Relaxed structures: Fm-3m Ca(111) on Fm-3m Ac(111)

1 cell of Ca(111) on 1 of Ac(111), with [1-10] along [10-1]; the film is strained by +1.8% and +1.8% in the plane and −0.5% along its normal. The learned potential PET-MAD placed the film on the substrate, for up to three pairs of terminations. DFT then relaxed up to 6 Å on each side of the interface, with the rest of the substrate held and the rest of the film rigid, and the same atoms of each slab alone.

The interface (Ac4Ca4), relaxed in r2SCAN+rVV10:
8
Lattice="4.0002 0 0 -2.0001 3.4643 0 0 0 35.84" pbc="T T F"
Ac 3.968 0.014 6.898
Ac 1.985 1.153 9.991
Ac -0.011 2.296 13.256
Ac 1.971 3.456 16.401
Ca -0.01 2.28 19.642
Ca 1.977 1.117 22.786
Ca 1.963 3.423 25.946
Ca -0.04 2.278 29.067

The slab of Fm-3m Ac(111) alone (Ac4), relaxed in r2SCAN+rVV10:
4
Lattice="4.0002 0 0 -2.0001 3.4643 0 0 0 22.4" pbc="T T F"
Ac 3.968 0.014 6.503
Ac 1.985 1.153 9.596
Ac 0.02 2.301 12.921
Ac 3.975 0.013 16.025

The strained slab of Fm-3m Ca(111) alone (Ca4), relaxed in r2SCAN+rVV10:
4
Lattice="4.0002 0 0 -2.0001 3.4643 0 0 0 22.4" pbc="T T F"
Ca -0.044 2.245 6.504
Ca 1.956 1.096 9.601
Ca 1.955 3.405 12.775
Ca -0.048 2.26 15.896
